Relaxed structures from a DFT study of the midpoint of the slip by 1/3[1-100] on (0001) in a random hcp Ru0.667Ir0.333 alloy

They can include metastable forms and reference structures, such as a clean host or a free molecule. Learned potentials proposed many of the starting structures, and made any amorphous part.

The alloy (Ir24Ru48), relaxed in r2SCAN with the slip held at 50% of its length:
72
Lattice="8.1533 -4.7073 0 0 9.4146 0 -0.6794 -0.3923 12.9876" pbc="T T T"
Ru 4.763 -1.963 1.245
Ir 6.1 0.396 1.238
Ru 4.743 2.748 1.246
Ru 7.469 2.777 1.23
Ir 0.692 5.079 1.244
Ru 6.122 5.096 1.238
Ir 2.04 7.46 1.248
Ru 7.496 -1.986 1.253
Ru 0.677 0.408 1.263
Ir 3.383 0.403 1.25
Ru 2.039 2.737 1.261
Ru 3.392 5.087 1.252
Ru 7.491 -3.528 3.361
Ru 3.398 -1.171 3.377
Ir 6.12 -1.186 3.381
Ru 2.037 1.185 3.383
Ru 4.737 1.18 3.387
Ir 7.477 1.182 3.377
Ru 0.687 3.515 3.373
Ru 3.388 3.523 3.366
Ir 6.111 3.53 3.351
Ru 2.042 5.877 3.372
Ir 4.751 5.883 3.355
Ru 0.682 8.253 3.357
Ru 4.758 -1.955 5.528
Ru 7.482 -1.966 5.518
Ru 0.687 0.412 5.503
Ru 3.39 0.397 5.508
Ru 6.105 0.385 5.517
Ru 2.036 2.737 5.502
Ru 4.738 2.742 5.52
Ir 7.472 2.749 5.519
Ru 0.686 5.086 5.507
Ir 3.39 5.085 5.524
Ir 6.123 5.112 5.532
Ir 2.05 7.462 5.513
Ru 6.113 -1.19 7.645
Ir 4.743 1.184 7.646
Ru 7.476 -3.529 7.673
Ru 3.398 -1.179 7.659
Ru 2.032 1.177 7.653
Ir 7.481 1.174 7.662
Ir 0.683 3.517 7.653
Ru 3.403 3.531 7.664
Ru 6.106 3.544 7.681
Ru 2.048 5.878 7.68
Ru 4.755 5.883 7.67
Ir 0.683 8.254 7.677
Ir 4.749 -1.973 9.796
Ru 7.483 -1.977 9.812
Ru 0.672 0.392 9.82
Ir 3.388 0.393 9.82
Ir 6.119 0.398 9.806
Ir 2.04 2.747 9.821
Ru 4.758 2.76 9.814
Ru 7.473 2.762 9.816
Ru 0.69 5.091 9.803
Ru 3.402 5.092 9.795
Ru 6.117 5.098 9.797
Ru 2.032 7.46 9.809
Ru 7.484 -3.542 11.919
Ru 3.374 -1.171 11.942
Ir 6.121 -1.196 11.944
Ru 2.026 1.174 11.937
Ru 4.75 1.203 11.941
Ir 7.479 1.188 11.932
Ru 0.689 3.522 11.937
Ru 3.408 3.523 11.932
Ru 6.116 3.544 11.92
Ir 2.045 5.886 11.923
Ir 4.764 5.862 11.94
Ru 0.665 8.254 11.916

The alloy (Ir24Ru48), relaxed in r2SCAN with the slip held at 50% of its length:
72
Lattice="8.1533 -4.7073 0 0 9.4146 0 0 -0.7846 12.9877" pbc="T T T"
Ru 6.806 -3.939 1.07
Ir 2.718 -1.554 1.093
Ru 5.43 -1.586 1.101
Ru 1.349 0.791 1.065
Ir 4.063 0.803 1.085
Ir 6.781 0.799 1.1
Ru 0.02 3.106 1.089
Ru 2.711 3.125 1.077
Ru 5.431 3.149 1.057
Ru 8.149 3.174 1.069
Ir 1.375 5.491 1.105
Ru 4.084 5.47 1.09
Ru 4.08 -1.554 3.39
Ir 6.793 -1.571 3.396
Ru 0.027 0.805 3.382
Ru 2.716 0.794 3.407
Ru 5.414 0.779 3.406
Ru 1.365 3.124 3.405
Ru 4.065 3.123 3.392
Ir 6.785 3.141 3.362
Ir 0.008 5.474 3.39
Ru 2.714 5.475 3.382
Ir 5.43 5.497 3.36
Ru 1.37 7.865 3.378
Ru 5.434 -2.35 5.522
Ru 1.357 0.012 5.492
Ru 4.071 0.003 5.5
Ru 6.783 -0.005 5.515
Ru 2.715 2.348 5.5
Ru 5.422 2.35 5.507
Ru 0.008 2.352 5.517
Ru 1.366 4.692 5.511
Ir 4.078 4.696 5.517
Ir 6.801 4.722 5.525
Ir 0.003 7.065 5.507
Ir 2.725 7.067 5.503
Ru 4.077 -1.571 7.645
Ru 6.792 -1.582 7.643
Ru 2.711 0.786 7.632
Ir 5.421 0.792 7.638
Ir 1.362 3.125 7.65
Ru 0.001 0.788 7.662
Ru 4.082 3.137 7.659
Ru 6.787 3.15 7.672
Ir 0.006 5.491 7.659
Ru 2.729 5.487 7.668
Ru 5.438 5.488 7.665
Ir 1.364 7.861 7.671
Ir 5.434 -2.367 9.786
Ru 1.348 0.001 9.812
Ir 4.06 0.002 9.805
Ir 6.802 0.006 9.797
Ru 0.005 2.334 9.806
Ir 2.717 2.354 9.815
Ru 5.435 2.372 9.809
Ru 8.15 2.376 9.809
Ru 1.373 4.703 9.801
Ru 4.08 4.699 9.789
Ru 6.8 4.7 9.804
Ru 2.716 7.064 9.797
Ru 4.075 -1.564 11.945
Ru 5.427 0.799 11.948
Ru 6.795 3.147 11.941
Ir 0.003 5.506 11.939
Ir 2.724 5.489 11.935
Ru 1.354 7.86 11.936
Ir 6.799 -1.578 11.963
Ru 0.008 0.777 11.956
Ru 2.705 0.784 11.95
Ru 1.363 3.123 11.961
Ru 4.077 3.134 11.956
Ir 5.439 5.477 11.957

The alloy (Ir24Ru48), relaxed in r2SCAN with the slip held at 50% of its length:
72
Lattice="8.1533 -4.7073 0 0 9.4146 0 0.6794 -0.3923 12.9869" pbc="T T T"
Ru 6.807 -3.922 1.089
Ir 2.712 -1.565 1.103
Ru 5.435 -1.574 1.103
Ru 8.167 -1.585 1.11
Ru 1.353 0.794 1.101
Ir 4.068 0.794 1.096
Ir 6.786 0.786 1.103
Ru 2.718 3.131 1.104
Ru 5.431 3.142 1.089
Ru 8.147 3.162 1.089
Ir 1.369 5.476 1.117
Ru 4.076 5.479 1.107
Ru 8.18 -3.136 3.216
Ru 1.358 -0.77 3.211
Ru 4.064 -0.774 3.228
Ir 6.79 -0.798 3.245
Ru 2.717 1.574 3.213
Ru 5.41 1.583 3.234
Ir 8.156 1.581 3.243
Ru 1.382 3.892 3.234
Ru 4.072 3.915 3.199
Ir 6.786 3.93 3.214
Ru 2.729 6.261 3.235
Ir 5.43 6.278 3.214
Ir 7.485 -4.31 5.533
Ir 3.409 -1.952 5.522
Ru 6.128 -1.956 5.546
Ru 2.044 0.419 5.521
Ru 4.747 0.391 5.523
Ru 7.465 0.377 5.53
Ru 0.675 2.741 5.533
Ru 3.39 2.738 5.518
Ru 6.102 2.751 5.528
Ru 2.037 5.089 5.519
Ir 4.751 5.093 5.531
Ir 0.685 7.448 5.515
Ru 4.76 -1.178 7.646
Ru 7.475 -1.19 7.638
Ru 3.392 1.178 7.626
Ir 6.102 1.186 7.631
Ir 2.039 3.521 7.646
Ru 4.76 3.531 7.642
Ir 2.042 -1.16 7.665
Ru 0.682 1.179 7.655
Ru 7.468 3.539 7.668
Ir 0.685 5.883 7.652
Ru 3.402 5.874 7.665
Ru 6.116 5.88 7.658
Ir 6.111 -1.977 9.781
Ru 2.027 0.393 9.805
Ir 4.74 0.394 9.797
Ir 7.48 0.399 9.797
Ru 0.686 2.726 9.796
Ir 3.4 2.746 9.804
Ru 6.116 2.768 9.799
Ru 2.05 5.094 9.796
Ru 4.76 5.093 9.78
Ru 7.479 5.093 9.785
Ru 0.679 7.476 9.801
Ru 3.393 7.454 9.794
Ru 2.031 -1.158 11.937
Ru 4.743 -1.172 11.94
Ir 7.481 -1.19 11.946
Ru 0.69 1.168 11.948
Ru 3.385 1.179 11.947
Ru 6.102 1.196 11.936
Ru 2.047 3.509 11.949
Ru 7.475 3.543 11.944
Ir 0.681 5.901 11.931
Ir 3.403 5.88 11.929
Ir 6.121 5.866 11.95
Ru 4.764 3.523 11.95

The alloy (Ir24Ru48), relaxed in r2SCAN with the slip held at 50% of its length:
72
Lattice="8.1533 -4.7073 0 0 9.4146 0 -0.6794 0.3923 12.9874" pbc="T T T"
Ru 6.804 -3.928 1.082
Ir 2.715 -1.561 1.098
Ru 5.432 -1.58 1.093
Ru 1.353 0.794 1.096
Ir 4.063 0.798 1.101
Ir 6.783 0.789 1.098
Ru 0.019 3.117 1.094
Ru 2.718 3.132 1.105
Ru 5.426 3.146 1.087
Ir 1.373 5.475 1.097
Ru 4.08 5.478 1.099
Ru -0.003 7.873 1.086
Ir 5.433 -3.135 3.225
Ru 1.365 -0.768 3.228
Ru 4.074 -0.778 3.245
Ru 0.017 1.568 3.234
Ru 1.371 3.911 3.244
Ru 4.072 3.913 3.237
Ir 6.787 3.928 3.224
Ir 0.006 6.273 3.249
Ru 2.717 6.267 3.239
Ir 6.794 -0.793 3.251
Ru 2.711 1.576 3.253
Ru 5.421 1.576 3.258
Ru 1.372 0.8 5.347
Ru 4.072 0.792 5.349
Ru 2.71 3.132 5.342
Ir 6.801 -3.903 5.386
Ir 2.73 -1.558 5.361
Ru 5.431 -1.548 5.374
Ru 6.78 0.777 5.372
Ru 0.019 3.132 5.356
Ru 5.411 3.119 5.356
Ru 1.364 5.475 5.359
Ir 4.063 5.473 5.378
Ir 0.01 7.847 5.369
Ru 6.123 -0.416 7.644
Ir 4.746 1.979 7.646
Ru 7.467 -2.744 7.688
Ir 0.671 -0.374 7.674
Ru 3.392 -0.405 7.662
Ru 2.032 1.948 7.655
Ir 7.477 1.968 7.654
Ir 0.69 4.3 7.658
Ru 3.41 4.335 7.677
Ru 6.104 4.332 7.698
Ru 2.051 6.666 7.676
Ru 4.76 6.655 7.672
Ir 4.757 -1.185 9.771
Ru 7.478 -1.19 9.79
Ru 0.676 1.184 9.796
Ir 3.383 1.176 9.797
Ir 6.122 1.177 9.787
Ir 2.043 3.525 9.799
Ru 4.756 3.546 9.799
Ru 7.468 3.544 9.802
Ru 0.689 5.884 9.782
Ru 3.398 5.879 9.771
Ru 6.121 5.878 9.784
Ru 2.031 8.24 9.785
Ru 7.485 -2.755 11.935
Ru 0.671 -0.374 11.923
Ru 3.385 -0.386 11.936
Ir 6.122 -0.405 11.947
Ru 2.026 1.965 11.946
Ru 4.743 1.978 11.942
Ir 7.476 1.978 11.931
Ru 0.69 4.294 11.934
Ru 3.403 4.308 11.94
Ru 6.116 4.324 11.931
Ir 2.044 6.666 11.916
Ir 4.762 6.652 11.933

The alloy (Ir24Ru48), relaxed in r2SCAN with the slip held at 50% of its length:
72
Lattice="8.1533 -4.7073 0 0 9.4146 0 0 0.7846 12.9865" pbc="T T T"
Ru 5.436 -1.578 1.088
Ru 1.354 0.795 1.081
Ir 4.062 0.799 1.094
Ir 6.783 0.789 1.092
Ru 0.015 3.118 1.083
Ru 2.716 3.129 1.085
Ru 5.424 3.144 1.08
Ru 8.151 3.165 1.079
Ir 1.374 5.475 1.094
Ru 4.079 5.475 1.091
Ru 6.805 5.488 1.077
Ir 2.718 7.856 1.097
Ru 4.073 -0.774 3.244
Ir 6.796 -0.793 3.24
Ru 0.022 1.575 3.225
Ru 2.71 1.577 3.25
Ru 1.371 3.906 3.238
Ru 4.071 3.908 3.23
Ir 6.789 3.923 3.215
Ir 0.008 6.275 3.238
Ru 2.722 6.268 3.232
Ir 5.431 6.276 3.224
Ru 1.361 8.649 3.23
Ru 5.412 1.575 3.252
Ru 5.437 -1.563 5.388
Ru 1.362 0.8 5.377
Ru 4.064 0.789 5.374
Ru 6.788 0.779 5.374
Ru 0.003 3.136 5.374
Ru 2.72 3.13 5.364
Ru 5.425 3.135 5.389
Ir 8.149 3.142 5.384
Ru 1.368 5.478 5.372
Ir 4.074 5.479 5.391
Ir 6.802 5.501 5.4
Ir 2.725 7.853 5.377
Ru 4.095 -0.789 7.496
Ru 6.783 -0.799 7.476
Ru 0.006 1.589 7.502
Ru 2.712 1.569 7.479
Ir 5.42 1.561 7.487
Ir 1.361 3.902 7.492
Ru 4.075 3.918 7.501
Ru 6.782 3.943 7.53
Ir 0.008 6.26 7.507
Ru 2.726 6.277 7.516
Ru 5.437 6.288 7.512
Ir 1.364 8.646 7.53
Ru 6.807 -3.16 9.803
Ru 2.71 -0.778 9.813
Ir 5.428 -0.809 9.777
Ru 1.347 1.558 9.82
Ir 4.061 1.582 9.802
Ir 6.796 1.597 9.791
Ru 0.013 3.9 9.802
Ir 2.714 3.93 9.815
Ru 5.438 3.942 9.827
Ru 1.371 6.276 9.799
Ru 4.081 6.256 9.793
Ru 0.002 8.657 9.823
Ir 5.442 -2.37 11.931
Ru 1.357 0.019 11.927
Ru 4.071 0.009 11.927
Ir 6.799 -0.011 11.926
Ru 0.009 2.345 11.923
Ru 2.705 2.354 11.935
Ru 5.423 2.369 11.933
Ru 1.36 4.692 11.926
Ru 4.082 4.701 11.939
Ru 6.793 4.714 11.933
Ir 0.004 7.075 11.923
Ir 2.725 7.057 11.914

The alloy (Ir24Ru48), relaxed in r2SCAN with the slip held at 50% of its length:
72
Lattice="8.1533 -4.7073 0 0 9.4146 0 0.6794 0.3923 12.9875" pbc="T T T"
Ru 5.433 -1.575 1.079
Ru 8.168 -1.583 1.083
Ru 1.358 0.793 1.077
Ir 4.069 0.793 1.079
Ir 6.783 0.789 1.085
Ru 2.719 3.134 1.086
Ru 5.428 3.143 1.07
Ru 8.151 3.159 1.072
Ir 1.366 5.478 1.09
Ru 4.078 5.479 1.088
Ru 6.803 5.489 1.071
Ir 2.713 7.85 1.085
Ru 8.174 -3.133 3.216
Ru 4.074 -0.775 3.235
Ir 6.796 -0.793 3.237
Ru 2.712 1.575 3.226
Ru 5.413 1.574 3.243
Ir 8.16 1.567 3.236
Ru 1.37 3.905 3.235
Ru 4.069 3.913 3.214
Ir 6.789 3.926 3.21
Ru 2.722 6.267 3.231
Ir 5.431 6.277 3.213
Ru 1.364 8.649 3.219
Ru 5.437 -1.562 5.388
Ru 8.159 -1.574 5.373
Ru 1.365 0.806 5.367
Ru 4.069 0.792 5.363
Ru 6.782 0.778 5.375
Ru 2.716 3.129 5.365
Ru 5.418 3.134 5.368
Ir 8.153 3.139 5.373
Ru 1.366 5.476 5.372
Ir 4.072 5.476 5.386
Ir 6.803 5.503 5.391
Ir 2.731 7.854 5.367
Ru 8.157 -3.134 7.521
Ru 4.079 -0.782 7.513
Ru 6.791 -0.796 7.505
Ru 2.716 1.57 7.499
Ir 5.424 1.579 7.506
Ir 8.158 1.567 7.524
Ir 1.359 3.914 7.515
Ru 4.079 3.919 7.522
Ru 6.785 3.928 7.539
Ru 2.725 6.271 7.536
Ru 5.437 6.271 7.523
Ir 1.365 8.644 7.53
Ir 5.43 -1.587 9.63
Ru 8.151 -1.588 9.639
Ru 1.343 0.785 9.636
Ru 8.159 3.164 9.649
Ru 1.378 5.494 9.648
Ru 4.08 5.489 9.628
Ru 6.795 5.487 9.619
Ru 2.722 7.839 9.632
Ir 4.061 0.785 9.652
Ir 6.8 0.781 9.66
Ir 2.714 3.131 9.657
Ru 5.441 3.171 9.652
Ir 6.125 -2.754 11.943
Ru 2.023 -0.366 11.947
Ru 4.746 -0.393 11.946
Ir 7.487 -0.401 11.941
Ru 6.095 1.982 11.944
Ru 7.475 4.321 11.946
Ir 3.395 6.65 11.926
Ir 0.671 6.688 11.922
Ru 0.693 1.952 11.964
Ru 3.39 1.98 11.958
Ru 2.057 4.282 11.953
Ru 4.766 4.306 11.96

The alloy (Ir24Ru48), relaxed in r2SCAN with the slip held at 50% of its length:
72
Lattice="8.1532 -4.7073 0 0 9.4145 0 -0.6794 -0.3923 12.9872" pbc="T T T"
Ir 4.739 -1.969 1.243
Ir 7.484 -1.951 1.247
Ru 0.687 0.392 1.243
Ru 3.39 0.388 1.249
Ir 4.757 2.733 1.24
Ru 7.501 2.738 1.243
Ru 2.035 2.764 1.249
Ir 6.119 5.099 1.228
Ru 6.125 0.395 1.267
Ru 0.687 5.109 1.259
Ru 3.373 5.106 1.251
Ru 2.023 7.442 1.258
Ru 7.472 -3.529 3.375
Ir 3.393 -1.185 3.37
Ru 6.128 -1.175 3.377
Ir 2.032 1.18 3.36
Ru 4.771 1.171 3.372
Ru 7.475 1.179 3.356
Ru 0.675 3.536 3.367
Ir 3.396 3.545 3.383
Ir 6.126 3.527 3.382
Ru 2.031 5.884 3.367
Ru 4.756 5.877 3.376
Ru 0.667 8.232 3.36
Ir 4.772 -1.978 5.517
Ru 7.471 -1.96 5.509
Ir 0.657 0.391 5.514
Ir 3.412 0.403 5.519
Ru 6.122 0.4 5.507
Ru 7.464 2.741 5.514
Ru 2.042 2.76 5.518
Ru 4.769 2.751 5.532
Ir 0.675 5.105 5.502
Ru 3.402 5.098 5.524
Ru 6.112 5.095 5.526
Ru 2.025 7.438 5.511
Ru 7.464 1.182 7.65
Ru 3.416 3.542 7.649
Ru 7.452 -3.535 7.676
Ir 3.406 -1.188 7.678
Ru 6.119 -1.182 7.659
Ir 2.039 1.181 7.67
Ru 4.772 1.189 7.656
Ir 0.67 3.533 7.656
Ru 6.111 3.534 7.67
Ru 2.045 5.886 7.656
Ru 4.763 5.876 7.662
Ir 0.661 8.227 7.675
Ru 4.763 -1.972 9.802
Ru 7.466 -1.975 9.803
Ru 0.665 0.385 9.826
Ru 3.403 0.393 9.809
Ir 6.113 0.393 9.79
Ir 2.041 2.746 9.821
Ru 4.767 2.755 9.79
Ru 7.47 2.75 9.814
Ir 0.678 5.108 9.816
Ir 3.409 5.106 9.814
Ru 6.115 5.098 9.807
Ru 2.028 7.455 9.817
Ru 7.459 -3.543 11.914
Ir 3.39 -1.188 11.935
Ir 6.14 -1.189 11.932
Ir 4.775 1.206 11.94
Ru 7.477 1.193 11.934
Ru 0.681 3.531 11.947
Ru 3.413 3.534 11.934
Ru 6.131 3.543 11.899
Ru 2.017 5.893 11.943
Ru 4.76 5.873 11.922
Ru 0.656 8.223 11.926
Ir 2.018 1.169 11.954

The alloy (Ir24Ru48), relaxed in r2SCAN with the slip held at 50% of its length:
72
Lattice="8.1532 -4.7073 0 0 9.4145 0 0 -0.7845 12.9874" pbc="T T T"
Ir 6.804 -3.929 1.085
Ru 2.697 -1.585 1.081
Ir 5.428 -1.568 1.099
Ru 1.351 0.773 1.086
Ru 4.066 0.783 1.093
Ru 6.815 0.791 1.093
Ir 0.023 3.144 1.095
Ir 5.434 3.144 1.08
Ru 2.709 3.154 1.081
Ru 1.361 5.506 1.072
Ru 4.061 5.484 1.078
Ru 0.017 7.843 1.065
Ru 8.14 -3.921 3.394
Ir 4.073 -1.586 3.375
Ru 6.816 -1.571 3.4
Ir 2.71 0.792 3.359
Ru 5.455 0.789 3.389
Ru 8.149 0.785 3.393
Ir 6.804 3.126 3.394
Ru 1.349 3.15 3.39
Ir 4.073 3.152 3.389
Ru 2.712 5.499 3.391
Ru 5.443 5.491 3.397
Ru 1.349 7.829 3.382
Ir 5.449 -2.369 5.513
Ir 1.342 -0.003 5.504
Ir 4.088 0.011 5.51
Ru 6.796 0.003 5.503
Ru 8.149 2.349 5.509
Ru 0.001 2.352 5.503
Ru 2.719 2.365 5.503
Ru 5.443 2.36 5.526
Ir 1.358 4.713 5.504
Ru 4.083 4.707 5.511
Ru 6.791 4.702 5.519
Ru 2.706 7.053 5.509
Ru 5.45 0.8 7.649
Ru 8.142 0.791 7.642
Ir 1.351 3.141 7.649
Ru 4.094 3.148 7.641
Ru 6.791 3.141 7.65
Ru 2.725 5.491 7.646
Ru 8.13 -3.925 7.66
Ir 4.085 -1.579 7.673
Ru 6.801 -1.573 7.653
Ir 2.718 0.788 7.669
Ru 5.445 5.48 7.653
Ir 1.338 7.834 7.672
Ru 5.442 -2.37 9.796
Ru 8.145 -2.37 9.798
Ru 1.338 -0.008 9.813
Ru 4.081 -0.001 9.799
Ir 6.793 0.005 9.782
Ir 2.722 2.354 9.81
Ru 5.45 2.366 9.789
Ru 8.149 2.363 9.816
Ir 1.355 4.722 9.813
Ir 4.092 4.712 9.802
Ru 6.797 4.701 9.806
Ru 2.707 7.059 9.815
Ru 8.15 -3.934 11.933
Ir 4.065 -1.583 11.944
Ir 6.805 -1.575 11.94
Ir 5.444 0.796 11.944
Ru 6.804 3.143 11.932
Ru 5.437 5.477 11.941
Ir 2.704 0.786 11.957
Ru 1.364 3.143 11.957
Ru 4.075 3.15 11.958
Ru 0.005 5.503 11.961
Ru 2.716 5.494 11.966
Ru 1.349 7.842 11.957

The alloy (Ir24Ru48), relaxed in r2SCAN with the slip held at 50% of its length:
72
Lattice="8.1532 -4.7073 0 0 9.4145 0 0.6794 -0.3923 12.9868" pbc="T T T"
Ir 5.433 -1.568 1.108
Ir 8.167 -1.57 1.11
Ru 1.35 0.769 1.096
Ru 4.078 0.792 1.105
Ru 6.804 0.794 1.125
Ru 2.712 3.146 1.092
Ir 5.438 3.139 1.1
Ru 8.165 3.134 1.098
Ru 1.36 5.495 1.094
Ru 4.065 5.499 1.092
Ir 6.801 5.484 1.096
Ru 2.701 7.839 1.099
Ru 8.159 -3.144 3.239
Ir 4.072 -0.789 3.22
Ru 6.822 -0.776 3.23
Ir 2.699 1.571 3.216
Ru 5.447 1.56 3.237
Ru 8.168 1.563 3.208
Ru 1.358 3.942 3.211
Ir 4.064 3.937 3.23
Ru 2.695 6.276 3.205
Ru 5.423 6.276 3.23
Ru 1.358 8.614 3.205
Ir 6.809 3.92 3.255
Ir 6.128 -1.975 5.528
Ir 2.018 0.39 5.505
Ir 4.78 0.402 5.513
Ru 7.476 0.409 5.527
Ru 0.657 2.749 5.524
Ru 3.414 2.758 5.523
Ir 2.037 5.108 5.511
Ru 4.773 5.089 5.544
Ru 0.653 7.446 5.526
Ru 3.393 7.431 5.517
Ru 6.129 2.755 5.555
Ru 7.465 5.096 5.551
Ru 7.479 -1.174 7.649
Ru 6.128 1.186 7.649
Ir 2.029 3.529 7.638
Ru 4.767 3.534 7.642
Ru 0.671 5.893 7.637
Ru 3.407 5.885 7.638
Ir 2.02 8.227 7.65
Ir 4.759 -1.187 7.668
Ru 0.663 1.176 7.651
Ir 3.397 1.179 7.654
Ru 7.474 3.535 7.655
Ru 6.122 5.876 7.655
Ru 6.121 -1.975 9.788
Ru 2.018 0.384 9.804
Ru 4.759 0.389 9.793
Ir 7.476 0.398 9.784
Ru 0.671 2.731 9.79
Ir 3.4 2.742 9.805
Ru 6.129 2.759 9.781
Ir 2.036 5.113 9.801
Ir 4.768 5.103 9.798
Ru 7.476 5.096 9.791
Ru 0.675 7.463 9.796
Ru 3.387 7.452 9.805
Ir 4.742 -1.19 11.937
Ir 7.487 -1.182 11.932
Ru 0.676 1.161 11.929
Ir 3.381 1.177 11.95
Ir 6.125 1.194 11.938
Ru 4.756 3.544 11.947
Ru 7.485 3.534 11.929
Ru 6.116 5.873 11.936
Ru 2.027 8.227 11.941
Ru 2.042 3.538 11.951
Ru 0.691 5.896 11.964
Ru 3.39 5.888 11.958

The alloy (Ir24Ru48), relaxed in r2SCAN with the slip held at 50% of its length:
72
Lattice="8.1532 -4.7073 0 0 9.4145 0 -0.6794 0.3923 12.9869" pbc="T T T"
Ir 5.43 -1.572 1.1
Ru 1.352 0.772 1.097
Ru 4.074 0.784 1.099
Ru 6.811 0.795 1.11
Ir 0.015 3.142 1.103
Ir 5.438 3.139 1.086
Ru 2.709 3.15 1.091
Ru 1.358 5.501 1.1
Ru 4.06 5.495 1.086
Ir 6.801 5.486 1.084
Ru 0.017 7.84 1.093
Ru 2.699 7.835 1.093
Ir 4.07 -0.794 3.228
Ru 6.809 -0.779 3.248
Ir 2.712 1.577 3.228
Ru 5.452 1.568 3.246
Ru 1.357 3.926 3.241
Ir 4.069 3.934 3.249
Ru 0.001 6.275 3.235
Ru 2.709 6.282 3.233
Ru 5.433 6.267 3.245
Ru 1.357 8.616 3.234
Ru -0.006 1.57 3.253
Ir 6.805 3.92 3.255
Ru 6.799 0.791 5.348
Ru 6.787 -3.917 5.362
Ir 5.447 -1.585 5.37
Ir 1.347 0.778 5.363
Ir 4.097 0.791 5.378
Ru -0.002 3.148 5.352
Ru 5.439 3.141 5.383
Ru 2.718 3.155 5.371
Ir 1.357 5.492 5.352
Ru 4.076 5.498 5.36
Ru -0.002 7.837 5.357
Ru 2.707 7.822 5.361
Ru 3.431 4.312 7.646
Ru 4.774 -2.75 7.669
Ru 7.45 -2.753 7.686
Ir 3.401 -0.399 7.672
Ru 6.115 -0.41 7.67
Ir 2.032 1.968 7.657
Ru 4.774 1.964 7.668
Ru 7.467 1.977 7.661
Ir 0.665 4.318 7.654
Ru 6.113 4.319 7.69
Ru 2.046 6.676 7.653
Ir 0.648 9.023 7.667
Ru 4.759 -1.189 9.779
Ru 7.468 -1.188 9.785
Ru 0.665 1.174 9.804
Ru 3.396 1.178 9.786
Ir 6.119 1.178 9.775
Ir 2.048 3.529 9.794
Ru 4.764 3.541 9.776
Ru 7.472 3.533 9.799
Ir 0.678 5.898 9.801
Ir 3.403 5.886 9.784
Ru 6.119 5.879 9.789
Ru 2.026 8.237 9.788
Ru 7.471 -2.759 11.918
Ir 3.381 -0.406 11.926
Ir 6.127 -0.399 11.928
Ir 2.023 1.963 11.944
Ir 4.765 1.973 11.935
Ru 0.685 4.326 11.945
Ru 3.398 4.327 11.944
Ru 6.127 4.318 11.915
Ru 4.758 6.654 11.919
Ru 0.667 9.015 11.936
Ru 7.485 1.974 11.951
Ru 2.031 6.672 11.954

The alloy (Ir24Ru48), relaxed in r2SCAN with the slip held at 50% of its length:
72
Lattice="8.1532 -4.7073 0 0 9.4145 0 0 0.7845 12.9876" pbc="T T T"
Ir 5.433 -1.572 1.093
Ru 1.353 0.77 1.081
Ru 4.075 0.785 1.094
Ru 6.809 0.794 1.108
Ir 0.016 3.144 1.096
Ir 5.434 3.141 1.089
Ru 2.708 3.153 1.078
Ru 1.361 5.501 1.085
Ru 4.062 5.493 1.079
Ir 6.801 5.485 1.076
Ru 0.016 7.839 1.077
Ru 2.7 7.834 1.083
Ru 8.15 -3.135 3.24
Ir 4.072 -0.796 3.221
Ru 6.811 -0.78 3.243
Ir 2.708 1.573 3.216
Ru 5.454 1.568 3.239
Ru 1.356 3.932 3.234
Ir 4.07 3.937 3.244
Ir 6.807 3.92 3.25
Ru 0.003 6.275 3.233
Ru 2.706 6.277 3.225
Ru 5.434 6.269 3.245
Ru 1.35 8.615 3.224
Ir 5.448 -1.578 5.377
Ru 8.149 -1.569 5.374
Ir 1.342 0.786 5.372
Ir 4.084 0.794 5.382
Ru 6.8 0.786 5.379
Ru 2.724 3.147 5.376
Ru 5.443 3.144 5.402
Ru 8.144 3.13 5.381
Ir 1.357 5.499 5.369
Ru 4.078 5.491 5.387
Ru 6.797 5.489 5.393
Ru 2.711 7.832 5.371
Ru 8.128 -3.134 7.513
Ir 4.086 -0.793 7.522
Ru 6.805 -0.791 7.501
Ir 2.719 1.581 7.532
Ru 5.459 1.586 7.504
Ru 8.133 1.564 7.492
Ir 1.352 3.926 7.499
Ru 4.093 3.936 7.484
Ru 6.786 3.926 7.49
Ru 2.731 6.273 7.487
Ru 5.44 6.26 7.496
Ir 1.34 8.617 7.508
Ru 6.801 -3.151 9.818
Ru 2.705 -0.779 9.818
Ru 5.442 -0.804 9.796
Ru 8.15 -0.803 9.794
Ru 1.338 1.554 9.82
Ru 4.074 1.564 9.793
Ir 6.799 1.581 9.786
Ir 2.715 3.923 9.796
Ru 5.447 3.93 9.799
Ir 1.354 6.299 9.81
Ir 4.088 6.278 9.809
Ru 0.005 8.65 9.833
Ru 5.438 -2.365 11.923
Ru 8.152 -2.361 11.911
Ru 1.349 -0.005 11.932
Ir 4.07 -0.013 11.92
Ir 6.806 -0.005 11.917
Ir 2.706 2.354 11.935
Ir 5.44 2.365 11.932
Ru 1.359 4.719 11.935
Ru 4.078 4.715 11.931
Ru 6.798 4.707 11.915
Ru 2.711 7.063 11.944
Ru 0.01 7.069 11.952
